Relaxed crystal structures

YTiGe (P4/nmm), relaxed in r2SCAN:
{"group": "P4/nmm", "origin": 2, "cell": {"a": 4.044, "c": 7.738}, "sites": [["Ti", "2a", 0.75, 0.25, 0], ["Y", "2c", 0.25, 0.25, 0.6519], ["Ge", "2c", 0.25, 0.25, 0.2407]]}

YCo2Ge2 (I4/mmm), relaxed in r2SCAN:
{"group": "I4/mmm", "cell": {"a": 3.923, "c": 10.083}, "sites": [["Y", "2a", 0, 0, 0], ["Co", "4d", 0, 0.5, 0.25], ["Ge", "4e", 0, 0, 0.3715]]}

YCo3Ge2 (P6/mmm), relaxed in PBE:
{"group": "P6/mmm", "cell": {"a": 5.282, "c": 3.642}, "sites": [["Y", "1a", 0, 0, 0], ["Ge", "2c", "1/3", "2/3", 0], ["Co", "3g", 0.5, 0, 0.5]]}

YGe2 (P6/mmm), relaxed in PBE:
{"group": "P6/mmm", "cell": {"a": 4.416, "c": 3.903}, "sites": [["Y", "1a", 0, 0, 0], ["Ge", "2d", "1/3", "2/3", 0.5]]}

YZrGe2 (Amm2), relaxed in PBE:
{"group": "Amm2", "cell": {"a": 3.951, "b": 4.023, "c": 10.466}, "sites": [["Y", "2a", 0, 0, 0.141], ["Zr", "2b", 0.5, 0, 0.8648], ["Ge", "2a", 0, 0, 0.4112], ["Ge", "2b", 0.5, 0, 0.5879]]}

Y3GaGe2 (Cmcm), relaxed in PBE:
{"group": "Cmcm", "cell": {"a": 4.332, "b": 32.45, "c": 3.978}, "sites": [["Y", "4c", 0, 0.0468, 0.25], ["Y", "4c", 0, 0.3788, 0.25], ["Y", "4c", 0, 0.7128, 0.25], ["Ge", "4c", 0, 0.1394, 0.25], ["Ga", "4c", 0, 0.4738, 0.25], ["Ge", "4c", 0, 0.8045, 0.25]]}

YScGe2 (Amm2), relaxed in r2SCAN:
{"group": "Amm2", "cell": {"a": 3.865, "b": 4.165, "c": 10.427}, "sites": [["Y", "2a", 0, 0, 0.14], ["Sc", "2b", 0.5, 0, 0.865], ["Ge", "2a", 0, 0, 0.414], ["Ge", "2b", 0.5, 0, 0.5871]]}

YVGe3 (P63/mmc), relaxed in PBE:
{"group": "P6_3/mmc", "cell": {"a": 6.213, "c": 5.535}, "sites": [["Y", "2d", "1/3", "2/3", 0.75], ["V", "2a", 0, 0, 0], ["Ge", "6h", 0.1956, 0.3912, 0.25]]}

YSc3Ge4 (Pmm2), relaxed in r2SCAN:
{"group": "Pmm2", "cell": {"a": 3.818, "b": 4.091, "c": 10.261}, "sites": [["Y", "1a", 0, 0, 0.139], ["Sc", "1b", 0, 0.5, 0.6368], ["Sc", "1c", 0.5, 0, 0.8606], ["Sc", "1d", 0.5, 0.5, 0.3681], ["Ge", "1a", 0, 0, 0.4179], ["Ge", "1b", 0, 0.5, 0.9051], ["Ge", "1c", 0.5, 0, 0.5925], ["Ge", "1d", 0.5, 0.5, 0.0823]]}
